Relaxed structures from a DFT study of Cr on Mo's site in free-standing monolayer MoSi2N4

They can include metastable forms and reference structures, such as a clean host or a free molecule. Learned potentials proposed many of the starting structures, and made any amorphous part.

A slab (CrMo35N144Si72, charge +1, net moment 1 μB), relaxed in HSE06:
252
Lattice="17.2989 0 0 -8.6494 14.9813 0 0 0 23" pbc="T T F"
N 4.323 0.833 8.046
N 7.207 0.833 8.043
N 10.092 0.833 8.043
N 12.976 0.833 8.046
N 2.882 3.327 8.046
N 5.766 3.329 8.042
N 8.649 3.329 8.043
N 11.533 3.329 8.042
N 14.416 3.327 8.046
N -1.441 5.822 8.046
N 1.441 5.822 8.046
N 4.325 5.825 8.043
N 7.208 5.826 8.043
N 10.091 5.826 8.043
N 12.974 5.825 8.043
N -2.884 8.323 8.044
N 0 8.322 8.043
N 2.884 8.323 8.044
N 5.767 8.323 8.043
N 8.649 8.323 8.042
N 11.532 8.323 8.043
N -4.328 10.822 8.046
N -1.443 10.82 8.043
N 1.442 10.82 8.043
N 4.328 10.822 8.046
N 7.209 10.821 8.046
N 10.09 10.821 8.046
N -2.887 13.318 8.046
N 0 13.317 8.044
N 2.887 13.318 8.046
N 1.438 0.831 8.053
N 15.86 0.831 8.053
N 0 3.318 8.065
N -5.776 13.322 8.065
N 5.775 13.322 8.065
N 8.649 13.32 8.053
Si 2.881 1.663 8.532
Si 5.766 1.666 8.532
Si 8.649 1.665 8.533
Si 11.532 1.665 8.533
Si 14.418 1.663 8.533
Si -1.443 4.159 8.537
Si 1.442 4.159 8.537
Si 4.325 4.161 8.533
Si 7.208 4.162 8.533
Si 10.091 4.162 8.533
Si 12.973 4.161 8.533
Si -2.884 6.657 8.533
Si 0 6.657 8.533
Si 2.883 6.657 8.533
Si 5.767 6.658 8.533
Si 8.649 6.658 8.533
Si 11.532 6.658 8.533
Si -4.326 9.155 8.533
Si -1.442 9.155 8.533
Si 1.442 9.155 8.533
Si 4.326 9.155 8.533
Si 7.209 9.155 8.533
Si 10.09 9.155 8.533
Si -5.769 11.652 8.537
Si -2.884 11.653 8.533
Si 0 11.652 8.533
Si 2.884 11.653 8.533
Si 5.769 11.652 8.537
Si 8.649 11.655 8.532
Si -1.442 14.15 8.533
Si 1.442 14.15 8.533
Si -4.327 14.151 8.537
Si 4.326 14.151 8.537
Si 0 1.655 8.556
Si -7.216 14.154 8.556
Si 7.216 14.154 8.556
N 0 1.634 10.304
N 2.872 1.658 10.272
N 5.764 1.664 10.271
N 8.649 1.665 10.27
N 11.535 1.664 10.271
N 14.426 1.658 10.273
N -1.44 4.158 10.276
N 1.44 4.158 10.276
N 4.323 4.159 10.271
N 7.207 4.161 10.27
N 10.091 4.161 10.27
N 12.976 4.159 10.271
N -2.883 6.657 10.271
N 0 6.659 10.271
N 2.883 6.657 10.271
N 5.766 6.658 10.27
N 8.649 6.659 10.27
N 11.532 6.658 10.27
N -4.326 9.156 10.271
N -1.442 9.155 10.271
N 1.442 9.155 10.271
N 4.326 9.156 10.271
N 7.209 9.158 10.271
N 10.09 9.158 10.271
N -5.769 11.655 10.276
N -2.883 11.652 10.27
N 0 11.652 10.271
N 2.883 11.652 10.271
N 5.769 11.655 10.276
N 8.649 11.665 10.273
N -4.329 14.15 10.276
N -1.443 14.15 10.271
N 1.442 14.15 10.271
N 4.329 14.15 10.276
N -7.234 14.164 10.304
N 7.234 14.164 10.304
Cr 0 0 11.5
Mo 5.766 0.002 11.5
Mo 8.649 0 11.5
Mo 11.533 0.002 11.5
Mo -1.43 2.493 11.5
Mo 1.43 2.493 11.5
Mo 4.318 2.493 11.5
Mo 7.207 2.497 11.5
Mo 10.092 2.497 11.5
Mo 12.98 2.493 11.5
Mo 0 4.995 11.5
Mo 2.885 4.992 11.5
Mo 5.766 4.993 11.5
Mo 8.649 4.994 11.5
Mo 11.533 4.993 11.5
Mo 14.414 4.992 11.5
Mo -4.325 7.491 11.5
Mo -1.441 7.491 11.5
Mo 1.441 7.491 11.5
Mo 4.324 7.491 11.5
Mo 7.208 7.491 11.5
Mo 10.091 7.491 11.5
Mo -2.883 9.988 11.5
Mo 0 9.988 11.5
Mo 2.883 9.988 11.5
Mo 5.768 9.986 11.5
Mo 8.649 9.995 11.5
Mo 11.53 9.986 11.5
Mo -7.205 12.496 11.5
Mo -4.324 12.484 11.5
Mo -1.442 12.484 11.5
Mo 1.442 12.484 11.5
Mo 4.324 12.484 11.5
Mo 7.205 12.496 11.5
Mo -5.776 14.973 11.5
Mo 5.775 14.973 11.5
N 0 1.634 12.696
N 2.872 1.658 12.728
N 5.764 1.664 12.729
N 8.649 1.665 12.73
N 11.535 1.664 12.729
N 14.426 1.658 12.728
N -1.44 4.158 12.724
N 1.44 4.158 12.724
N 4.323 4.159 12.729
N 7.207 4.161 12.73
N 10.091 4.161 12.73
N 12.975 4.159 12.729
N -2.883 6.657 12.729
N 0 6.659 12.73
N 2.883 6.657 12.729
N 5.766 6.658 12.73
N 8.649 6.659 12.73
N 11.532 6.658 12.73
N -4.326 9.156 12.729
N -1.442 9.155 12.729
N 1.442 9.155 12.729
N 4.326 9.156 12.729
N 7.209 9.158 12.729
N 10.09 9.158 12.729
N -5.769 11.655 12.724
N -2.883 11.652 12.73
N 0 11.652 12.729
N 2.883 11.652 12.729
N 5.769 11.655 12.724
N 8.649 11.665 12.727
N -4.329 14.15 12.724
N -1.443 14.15 12.729
N 1.442 14.15 12.729
N 4.329 14.15 12.724
N -7.234 14.164 12.696
N 7.234 14.164 12.696
Si 0 1.655 14.444
Si -7.216 14.154 14.444
Si 7.216 14.154 14.444
Si 2.881 1.663 14.468
Si 5.766 1.665 14.468
Si 8.649 1.665 14.467
Si 11.532 1.666 14.467
Si 14.418 1.663 14.468
Si -1.443 4.159 14.463
Si 1.442 4.159 14.463
Si 4.325 4.161 14.468
Si 7.208 4.162 14.467
Si 10.091 4.162 14.467
Si 12.973 4.161 14.467
Si -2.884 6.657 14.467
Si 0 6.657 14.467
Si 2.883 6.657 14.467
Si 5.767 6.658 14.467
Si 8.649 6.658 14.467
Si 11.532 6.658 14.467
Si -4.326 9.155 14.467
Si -1.442 9.155 14.467
Si 1.442 9.155 14.467
Si 4.326 9.155 14.467
Si 7.209 9.155 14.467
Si 10.09 9.155 14.467
Si -5.769 11.652 14.463
Si -2.884 11.653 14.467
Si 0 11.652 14.467
Si 2.884 11.653 14.467
Si 5.769 11.653 14.463
Si 8.649 11.655 14.467
Si -1.442 14.15 14.467
Si 1.442 14.15 14.467
Si -4.327 14.151 14.463
Si 4.326 14.151 14.463
N 1.438 0.831 14.947
N 15.86 0.831 14.947
N 0 3.318 14.935
N -5.776 13.322 14.935
N 5.775 13.322 14.935
N 8.649 13.32 14.947
N 4.323 0.833 14.954
N 7.207 0.833 14.957
N 10.092 0.833 14.957
N 12.976 0.833 14.954
N 2.882 3.327 14.954
N 5.766 3.329 14.958
N 8.649 3.329 14.958
N 11.533 3.329 14.958
N 14.416 3.327 14.954
N -1.441 5.822 14.954
N 1.441 5.822 14.954
N 4.325 5.825 14.957
N 7.208 5.826 14.957
N 10.091 5.826 14.957
N 12.974 5.825 14.957
N -2.884 8.323 14.956
N 0 8.322 14.957
N 2.884 8.323 14.956
N 5.767 8.323 14.957
N 8.649 8.323 14.958
N 11.532 8.323 14.957
N -4.328 10.822 14.954
N -1.443 10.82 14.957
N 1.442 10.82 14.957
N 4.328 10.822 14.954
N 7.209 10.821 14.954
N 10.09 10.821 14.954
N -2.887 13.318 14.954
N 0 13.317 14.957
N 2.887 13.318 14.954

A slab (CrMo35N144Si72, charge +1, net moment 1 μB), relaxed in rev-vdW-DF2:
252
Lattice="17.4158 0 0 -8.7079 15.0825 0 0 0 23" pbc="T T F"
N 1.449 0.837 8.022
N 4.353 0.839 8.017
N 7.256 0.838 8.017
N 10.16 0.838 8.017
N 13.063 0.839 8.017
N 15.966 0.837 8.022
N 0 3.34 8.037
N 2.903 3.35 8.017
N 5.805 3.352 8.016
N 8.708 3.352 8.017
N 11.61 3.352 8.017
N 14.513 3.35 8.017
N -1.451 5.861 8.02
N 1.451 5.861 8.02
N 4.354 5.865 8.017
N 7.257 5.865 8.017
N 10.159 5.865 8.017
N 13.062 5.865 8.017
N -2.903 8.379 8.018
N 0 8.378 8.018
N 2.903 8.379 8.018
N 5.806 8.379 8.017
N 8.708 8.379 8.016
N 11.61 8.379 8.017
N -4.358 10.896 8.019
N -1.453 10.894 8.018
N 1.453 10.894 8.018
N 4.358 10.896 8.02
N 7.258 10.894 8.017
N 10.158 10.894 8.017
N -5.816 13.413 8.037
N -2.907 13.409 8.019
N 0 13.408 8.018
N 2.907 13.409 8.02
N 5.816 13.413 8.037
N 8.708 13.409 8.022
Si 0 1.664 8.535
Si 2.9 1.674 8.508
Si 5.804 1.676 8.509
Si 8.708 1.676 8.51
Si 11.611 1.676 8.509
Si 14.516 1.674 8.508
Si -1.451 4.185 8.515
Si 1.451 4.185 8.515
Si 4.354 4.189 8.509
Si 7.256 4.189 8.509
Si 10.159 4.19 8.51
Si 13.062 4.189 8.509
Si -2.902 6.702 8.51
Si 0 6.701 8.511
Si 2.902 6.702 8.51
Si 5.805 6.703 8.51
Si 8.708 6.703 8.51
Si 11.611 6.703 8.51
Si -4.355 9.218 8.51
Si -1.452 9.217 8.51
Si 1.452 9.217 8.51
Si 4.355 9.218 8.51
Si 7.257 9.218 8.509
Si 10.159 9.218 8.509
Si -5.81 11.733 8.515
Si -2.905 11.732 8.511
Si 0 11.731 8.51
Si 2.905 11.732 8.511
Si 5.81 11.733 8.515
Si 8.708 11.734 8.508
Si -4.358 14.247 8.515
Si -1.453 14.245 8.51
Si 1.453 14.245 8.51
Si 4.358 14.247 8.515
Si -7.267 14.25 8.535
Si 7.267 14.25 8.535
N 0 1.623 10.287
N 2.895 1.671 10.257
N 5.802 1.676 10.257
N 8.708 1.676 10.257
N 11.613 1.676 10.257
N 14.521 1.671 10.257
N -1.448 4.179 10.261
N 1.448 4.179 10.261
N 4.352 4.187 10.257
N 7.256 4.189 10.257
N 10.16 4.189 10.257
N 13.063 4.187 10.257
N -2.902 6.701 10.258
N 0 6.7 10.258
N 2.902 6.701 10.258
N 5.805 6.703 10.257
N 8.708 6.704 10.257
N 11.611 6.703 10.258
N -4.356 9.219 10.258
N -1.452 9.217 10.258
N 1.452 9.217 10.258
N 4.356 9.219 10.258
N 7.258 9.22 10.257
N 10.158 9.22 10.257
N -5.813 11.739 10.261
N -2.905 11.732 10.258
N 0 11.732 10.258
N 2.905 11.733 10.258
N 5.813 11.739 10.261
N 8.708 11.74 10.257
N -4.365 14.247 10.261
N -1.454 14.245 10.258
N 1.454 14.245 10.258
N 4.365 14.248 10.261
N -7.303 14.271 10.287
N 7.303 14.271 10.287
Cr 0 0 11.5
Mo 2.879 0 11.5
Mo 5.8 0.001 11.5
Mo 8.708 0 11.5
Mo 11.616 0.001 11.5
Mo 14.536 0 11.5
Mo -1.44 2.494 11.5
Mo 1.44 2.494 11.5
Mo 4.349 2.511 11.5
Mo 7.255 2.513 11.5
Mo 10.161 2.513 11.5
Mo 13.067 2.511 11.5
Mo -2.901 5.022 11.5
Mo 0 5.022 11.5
Mo 2.901 5.022 11.5
Mo 5.804 5.027 11.5
Mo 8.708 5.027 11.5
Mo 11.612 5.027 11.5
Mo -4.354 7.541 11.5
Mo -1.451 7.539 11.5
Mo 1.451 7.539 11.5
Mo 4.354 7.541 11.5
Mo 7.257 7.543 11.5
Mo 10.159 7.543 11.5
Mo -2.904 10.056 11.5
Mo 0 10.055 11.5
Mo 2.904 10.056 11.5
Mo 5.809 10.059 11.5
Mo 8.708 10.061 11.5
Mo 11.606 10.059 11.5
Mo -7.268 12.589 11.5
Mo -4.359 12.572 11.5
Mo -1.453 12.57 11.5
Mo 1.453 12.57 11.5
Mo 4.359 12.572 11.5
Mo 7.268 12.589 11.5
N 0 1.623 12.713
N 2.895 1.671 12.743
N 5.802 1.676 12.743
N 8.708 1.676 12.743
N 11.613 1.676 12.743
N 14.521 1.671 12.743
N -1.448 4.179 12.739
N 1.448 4.179 12.739
N 4.352 4.187 12.743
N 7.256 4.189 12.743
N 10.16 4.189 12.743
N 13.063 4.187 12.743
N -2.902 6.701 12.742
N 0 6.7 12.742
N 2.902 6.701 12.742
N 5.805 6.703 12.742
N 8.708 6.704 12.743
N 11.611 6.703 12.743
N -4.356 9.219 12.742
N -1.452 9.217 12.742
N 1.452 9.217 12.742
N 4.356 9.219 12.742
N 7.258 9.22 12.743
N 10.158 9.22 12.743
N -5.813 11.739 12.739
N -2.905 11.732 12.742
N 0 11.732 12.742
N 2.905 11.732 12.742
N 5.813 11.739 12.739
N 8.708 11.74 12.743
N -4.365 14.247 12.739
N -1.454 14.245 12.742
N 1.454 14.245 12.742
N 4.365 14.247 12.739
N -7.303 14.271 12.713
N 7.302 14.271 12.713
Si 0 1.664 14.465
Si 2.9 1.674 14.492
Si 5.804 1.676 14.491
Si 8.708 1.676 14.49
Si 11.611 1.676 14.491
Si 14.516 1.674 14.492
Si -1.451 4.185 14.485
Si 1.451 4.185 14.485
Si 4.354 4.189 14.491
Si 7.256 4.19 14.491
Si 10.159 4.19 14.491
Si 13.062 4.189 14.491
Si -2.902 6.702 14.49
Si 0 6.701 14.489
Si 2.902 6.702 14.49
Si 5.805 6.703 14.49
Si 8.708 6.703 14.49
Si 11.611 6.703 14.49
Si -4.355 9.218 14.49
Si -1.452 9.217 14.49
Si 1.452 9.217 14.49
Si 4.355 9.218 14.49
Si 7.257 9.218 14.491
Si 10.159 9.218 14.491
Si -5.81 11.733 14.485
Si -2.905 11.732 14.489
Si 0 11.731 14.49
Si 2.905 11.732 14.489
Si 5.81 11.733 14.485
Si 8.708 11.734 14.492
Si -4.358 14.247 14.485
Si -1.453 14.245 14.49
Si 1.453 14.245 14.49
Si 4.358 14.247 14.485
Si -7.267 14.25 14.465
Si 7.266 14.251 14.465
N 1.449 0.837 14.978
N 4.353 0.839 14.983
N 7.256 0.838 14.983
N 10.16 0.838 14.983
N 13.063 0.839 14.983
N 15.966 0.837 14.978
N 0 3.34 14.963
N 2.903 3.35 14.983
N 5.805 3.352 14.984
N 8.708 3.352 14.983
N 11.61 3.352 14.984
N 14.513 3.35 14.983
N -1.451 5.861 14.98
N 1.451 5.861 14.98
N 4.354 5.865 14.983
N 7.257 5.865 14.983
N 10.159 5.865 14.983
N 13.062 5.865 14.983
N -2.903 8.379 14.982
N 0 8.378 14.982
N 2.903 8.379 14.982
N 5.806 8.379 14.983
N 8.708 8.379 14.983
N 11.61 8.379 14.983
N -4.358 10.896 14.98
N -1.453 10.894 14.982
N 1.453 10.894 14.982
N 4.358 10.896 14.98
N 7.258 10.894 14.982
N 10.158 10.894 14.982
N -5.816 13.413 14.963
N -2.907 13.409 14.981
N 0 13.408 14.982
N 2.907 13.409 14.98
N 5.816 13.413 14.963
N 8.708 13.409 14.978

A slab (CrMo35N144Si72), relaxed in rev-vdW-DF2:
252
Lattice="17.4158 0 0 -8.7079 15.0825 0 0 0 23" pbc="T T F"
N 1.449 0.837 8.016
N 4.353 0.839 8.009
N 7.256 0.838 8.01
N 10.16 0.838 8.011
N 13.063 0.839 8.011
N 15.966 0.837 8.015
N 0 3.34 8.031
N 2.903 3.351 8.01
N 5.805 3.352 8.01
N 8.708 3.352 8.011
N 11.61 3.352 8.01
N 14.513 3.351 8.011
N -1.451 5.861 8.014
N 1.451 5.861 8.013
N 4.354 5.865 8.01
N 7.257 5.865 8.01
N 10.159 5.865 8.01
N 13.062 5.865 8.011
N -2.903 8.379 8.011
N 0 8.378 8.012
N 2.903 8.379 8.011
N 5.806 8.379 8.01
N 8.708 8.379 8.009
N 11.61 8.379 8.01
N -4.357 10.895 8.012
N -1.452 10.894 8.011
N 1.453 10.894 8.012
N 4.358 10.896 8.013
N 7.258 10.894 8.01
N 10.158 10.893 8.009
N -5.815 13.413 8.029
N -2.906 13.408 8.012
N 0 13.407 8.011
N 2.907 13.409 8.013
N 5.816 13.413 8.029
N 8.708 13.409 8.014
Si 0 1.664 8.536
Si 2.9 1.674 8.509
Si 5.804 1.676 8.51
Si 8.708 1.676 8.511
Si 11.611 1.676 8.511
Si 14.516 1.674 8.51
Si -1.451 4.185 8.517
Si 1.452 4.185 8.516
Si 4.354 4.189 8.51
Si 7.257 4.189 8.511
Si 10.159 4.19 8.511
Si 13.062 4.189 8.511
Si -2.902 6.702 8.512
Si 0 6.701 8.513
Si 2.902 6.702 8.512
Si 5.805 6.703 8.511
Si 8.708 6.703 8.511
Si 11.611 6.703 8.511
Si -4.355 9.218 8.511
Si -1.452 9.217 8.512
Si 1.452 9.217 8.512
Si 4.355 9.218 8.511
Si 7.257 9.218 8.51
Si 10.159 9.218 8.51
Si -5.809 11.733 8.514
Si -2.905 11.732 8.512
Si 0 11.731 8.512
Si 2.905 11.732 8.512
Si 5.809 11.733 8.515
Si 8.708 11.734 8.508
Si -4.358 14.247 8.514
Si -1.453 14.245 8.511
Si 1.453 14.245 8.512
Si 4.358 14.247 8.516
Si -7.267 14.25 8.534
Si 7.267 14.25 8.535
N 0.001 1.625 10.283
N 2.895 1.671 10.253
N 5.803 1.676 10.254
N 8.708 1.676 10.255
N 11.613 1.676 10.255
N 14.521 1.672 10.254
N -1.449 4.179 10.259
N 1.448 4.179 10.259
N 4.352 4.188 10.254
N 7.256 4.189 10.255
N 10.16 4.189 10.255
N 13.063 4.187 10.255
N -2.902 6.7 10.255
N 0 6.7 10.256
N 2.902 6.701 10.255
N 5.805 6.703 10.255
N 8.708 6.704 10.254
N 11.611 6.703 10.255
N -4.356 9.219 10.255
N -1.452 9.217 10.255
N 1.452 9.217 10.255
N 4.356 9.219 10.255
N 7.258 9.22 10.254
N 10.158 9.22 10.253
N -5.813 11.739 10.257
N -2.905 11.732 10.255
N 0 11.732 10.255
N 2.906 11.733 10.255
N 5.813 11.739 10.258
N 8.708 11.74 10.252
N -4.364 14.247 10.257
N -1.454 14.246 10.255
N 1.454 14.246 10.255
N 4.364 14.248 10.259
N -7.302 14.271 10.282
N 7.302 14.271 10.283
Cr 0 0 11.499
Mo 2.88 0 11.499
Mo 5.799 0.002 11.499
Mo 8.708 0 11.5
Mo 11.616 0.002 11.5
Mo 14.536 0.001 11.5
Mo -1.44 2.493 11.501
Mo 1.44 2.493 11.5
Mo 4.349 2.511 11.5
Mo 7.255 2.513 11.5
Mo 10.161 2.513 11.5
Mo 13.067 2.511 11.501
Mo 0 5.021 11.5
Mo 2.901 5.022 11.5
Mo 5.804 5.027 11.5
Mo 8.708 5.027 11.5
Mo 11.612 5.027 11.5
Mo 14.515 5.021 11.501
Mo -4.354 7.541 11.5
Mo -1.451 7.539 11.5
Mo 1.451 7.539 11.5
Mo 4.354 7.541 11.5
Mo 7.257 7.543 11.5
Mo 10.159 7.543 11.5
Mo -5.809 10.059 11.499
Mo -2.904 10.056 11.5
Mo 0 10.055 11.5
Mo 2.904 10.056 11.5
Mo 5.81 10.06 11.5
Mo 8.708 10.061 11.499
Mo -7.268 12.589 11.498
Mo -4.359 12.572 11.499
Mo -1.453 12.57 11.5
Mo 1.453 12.57 11.5
Mo 4.359 12.572 11.5
Mo 7.269 12.589 11.499
N 0 1.623 12.717
N 2.895 1.671 12.746
N 5.802 1.675 12.746
N 8.708 1.676 12.745
N 11.614 1.675 12.746
N 14.521 1.671 12.747
N -1.448 4.179 12.742
N 1.448 4.179 12.742
N 4.352 4.187 12.746
N 7.256 4.189 12.745
N 10.16 4.189 12.746
N 13.063 4.187 12.747
N -2.902 6.701 12.745
N 0 6.7 12.745
N 2.902 6.7 12.745
N 5.805 6.703 12.745
N 8.708 6.704 12.745
N 11.611 6.704 12.745
N -4.356 9.219 12.744
N -1.452 9.217 12.745
N 1.452 9.217 12.745
N 4.356 9.219 12.745
N 7.258 9.22 12.745
N 10.158 9.22 12.745
N -5.813 11.739 12.74
N -2.906 11.733 12.744
N 0 11.732 12.745
N 2.906 11.733 12.744
N 5.813 11.739 12.741
N 8.708 11.74 12.745
N -4.365 14.248 12.741
N -1.454 14.246 12.744
N 1.454 14.246 12.745
N 4.364 14.248 12.742
N -7.301 14.271 12.715
N 7.302 14.271 12.716
Si 0 1.664 14.465
Si 2.9 1.674 14.49
Si 5.804 1.676 14.489
Si 8.708 1.676 14.489
Si 11.612 1.676 14.49
Si 14.515 1.674 14.491
Si -1.452 4.184 14.485
Si 1.451 4.184 14.485
Si 4.354 4.189 14.49
Si 7.256 4.189 14.489
Si 10.16 4.189 14.49
Si 13.062 4.189 14.49
Si -2.902 6.702 14.489
Si 0 6.701 14.488
Si 2.902 6.702 14.489
Si 5.805 6.703 14.489
Si 8.708 6.703 14.489
Si 11.611 6.703 14.489
Si -4.355 9.218 14.488
Si -1.452 9.217 14.488
Si 1.452 9.217 14.488
Si 4.355 9.218 14.488
Si 7.257 9.218 14.489
Si 10.159 9.218 14.489
Si -5.81 11.733 14.483
Si -2.905 11.732 14.487
Si 0 11.731 14.488
Si 2.905 11.732 14.488
Si 5.81 11.734 14.484
Si 8.708 11.735 14.489
Si -4.358 14.247 14.483
Si -1.453 14.245 14.488
Si 1.453 14.245 14.489
Si 4.358 14.247 14.484
Si -7.267 14.251 14.462
Si 7.266 14.252 14.464
N 1.45 0.837 14.984
N 4.353 0.838 14.989
N 7.256 0.838 14.99
N 10.16 0.838 14.99
N 13.063 0.839 14.99
N 15.966 0.837 14.985
N 0 3.339 14.97
N 2.903 3.35 14.989
N 5.805 3.351 14.99
N 8.708 3.352 14.99
N 11.611 3.352 14.991
N 14.513 3.35 14.99
N -1.451 5.861 14.988
N 1.451 5.861 14.987
N 4.354 5.865 14.99
N 7.256 5.865 14.989
N 10.159 5.865 14.99
N 13.062 5.865 14.99
N -2.903 8.379 14.988
N 0 8.378 14.988
N 2.903 8.379 14.989
N 5.806 8.379 14.989
N 8.708 8.379 14.99
N 11.61 8.38 14.989
N -4.358 10.896 14.986
N -1.453 10.894 14.988
N 1.452 10.894 14.988
N 4.358 10.896 14.987
N 7.258 10.894 14.988
N 10.158 10.894 14.988
N -5.816 13.413 14.969
N -2.907 13.409 14.986
N 0 13.408 14.988
N 2.907 13.409 14.987
N 5.815 13.414 14.97
N 8.708 13.41 14.984
